Trigonal Ti3Re8Al from first principles

Ti3Re8Al was derived from Ti3Mn8Al (P3m1; itself a constructed crystal) by replacing Mn by Re.

The geometry is from r2SCAN (VASP, 500 eV cutoff) under symmetry constraints. Single-point runs followed with vdW-DF3-opt1 (Quantum ESPRESSO). Values from PBEsol (VASP) and the machine-learned potential MACE-MPA-0 follow a separate relaxation.

Computing times, on virtual CPUs of a shared Intel Xeon server
Method | k-points | One run
r2SCAN (VASP) | 9×9×5 | not given
r2SCAN (GPAW) | 9×9×5 | 7.1 min on 8 CPUs
PBEsol (VASP) | 9×9×5 | not given
vdW-DF3-opt1 (Quantum ESPRESSO) | 9×9×5 | not given
LAK (VASP) | 9×9×5 | not given
MACE-MPA-0 | n/a | under 1 s on 1 CPU
One run is the wall time to compute the 12-atom cell from scratch, at fixed geometry with those k-points, plus any analysis of its bands, orbitals and charges, which differs between methods.

vdW-DF3-opt1 is a nonlocal van der Waals functional of the third generation, whose exchange and kernel were fitted together to molecular dimers. The density of states is a broadened average over interpolated bands, and can be 20% or more from the value at the Fermi level itself.

Trigonal, P3m1 (No. 156), with a = 5.151 Å, c = 8.366 Å
Al 1b (1/3, 2/3, 0.876)
Ti 1a (0, 0, 0.000), 1a (0, 0, 0.376), 1b (1/3, 2/3, 0.512)
Re 1c (2/3, 1/3, 0.436), 1c (2/3, 1/3, 0.939), 3d (0.0135, 0.5068, 0.190), 3d (0.3206, 0.1603, 0.689)

At 0 K, MACE-MPA-0 finds no imaginary vibration in a supercell of 48 atoms.

Method | Formation energy (eV/atom) | Volume per atom (Å³) | Bulk modulus (GPa) | Density of states within 0.4 eV of E_F (states/eV per atom)
r2SCAN | −0.207 | 16.02 | n/a | 0.75
PBEsol | −0.135 | 15.82 | n/a | 0.81
MACE-MPA-0 | −0.146 | 16.31 | 281 | n/a
vdW-DF3-opt1 | n/a | n/a | n/a | 0.82

It has no band gap in r2SCAN, and the states at the Fermi level are mainly Re d and Ti d.